Relaxed crystal structures

Na3TiCl6 (P21/c), relaxed in r2SCAN+U:
{"group": "P2_1/c", "cell": {"a": 6.633, "b": 7.087, "c": 11.769, "beta": 123.8}, "sites": [["Na", "2a", 0, 0, 0], ["Na", "4e", 0.2101, 0.086, 0.7447], ["Ti", "2d", 0.5, 0, 0.5], ["Cl", "4e", 0.1339, 0.1772, 0.4355], ["Cl", "4e", 0.2666, 0.7074, 0.4296], ["Cl", "4e", 0.4059, 0.051, 0.2697]]}

TiCl3 (P-1), relaxed in r2SCAN+U:
{"group": "P-1", "cell": {"a": 6.177, "b": 6.294, "c": 7.023, "alpha": 64.14, "beta": 64.56, "gamma": 60.62}, "sites": [["Ti", "2i", 0.1611, 0.1777, 0.0002], ["Cl", "2i", 0.0612, 0.7827, 0.2272], ["Cl", "2i", 0.2208, 0.5765, 0.7685], ["Cl", "2i", 0.4197, 0.0669, 0.227]]}

TiCl2F (Immm), relaxed in r2SCAN+U:
{"group": "Immm", "cell": {"a": 3.539, "b": 3.905, "c": 12.414}, "sites": [["Ti", "2a", 0, 0, 0], ["F", "2d", 0, 0.5, 0], ["Cl", "4j", 0.5, 0, 0.1357]]}

RbTiCl4 (Cmcm), relaxed in r2SCAN+U:
{"group": "Cmcm", "cell": {"a": 5.094, "b": 13.971, "c": 9.73}, "sites": [["Ti", "4a", 0, 0, 0], ["Cl", "4b", 0.5, 0, 0], ["Cl", "4c", 0, 0.9553, 0.25], ["Cl", "8f", 0, 0.1638, 0.0508], ["Rb", "4c", 0, 0.7064, 0.25]]}

CuTiCl6 (P-421m), relaxed in r2SCAN+U:
{"group": "P-42_1m", "cell": {"a": 5.724, "c": 14.477}, "sites": [["Cu", "2a", 0, 0, 0], ["Ti", "2c", 0, 0.5, 0.3218], ["Cl", "4e", 0.2738, 0.7738, 0.0651], ["Cl", "4e", 0.2772, 0.7772, 0.7633], ["Cl", "4e", 0.2201, 0.7201, 0.4086]]}

AgTiCl6 (P21), relaxed in r2SCAN+U:
{"group": "P2_1", "cell": {"a": 17.078, "b": 5.121, "c": 6.344, "beta": 108.51}, "sites": [["Ag", "2a", 0.0009, 0, 0.7571], ["Ti", "2a", 0.3361, 0.6572, 0.1152], ["Cl", "2a", 0.0747, 0.3618, 0.9977], ["Cl", "2a", 0.9322, 0.6435, 0.5096], ["Cl", "2a", 0.2467, 0.8894, 0.2157], ["Cl", "2a", 0.4227, 0.9007, 0.0141], ["Cl", "2a", 0.269, 0.4209, 0.8294], ["Cl", "2a", 0.4059, 0.4207, 0.3984]]}

CuTiCl6 (P21), relaxed in r2SCAN+U:
{"group": "P2_1", "cell": {"a": 17.229, "b": 4.912, "c": 5.974, "beta": 106.56}, "sites": [["Cu", "2a", 0.0001, 0, 0.753], ["Ti", "2a", 0.3345, 0.6675, 0.1156], ["Cl", "2a", 0.0658, 0.3485, 0.9971], ["Cl", "2a", 0.9375, 0.6529, 0.5072], ["Cl", "2a", 0.2508, 0.905, 0.2518], ["Cl", "2a", 0.4162, 0.9123, -0.022], ["Cl", "2a", 0.2619, 0.4262, 0.8248], ["Cl", "2a", 0.4088, 0.4261, 0.4044]]}

NaTiCl4 (P21/c), relaxed in r2SCAN+U:
{"group": "P2_1/c", "cell": {"a": 7.904, "b": 6.263, "c": 6.876, "beta": 122.55}, "sites": [["Ti", "2a", 0, 0, 0], ["Na", "2b", 0.5, 0, 0], ["Cl", "4e", 0.1088, 0.3229, 0.2572], ["Cl", "4e", 0.3273, 0.8632, 0.2321]]}

TiCl2F (Immm), relaxed in r2SCAN:
{"group": "Immm", "cell": {"a": 3.48, "b": 3.896, "c": 12.495}, "sites": [["Ti", "2a", 0, 0, 0], ["F", "2d", 0, 0.5, 0], ["Cl", "4j", 0.5, 0, 0.1355]]}
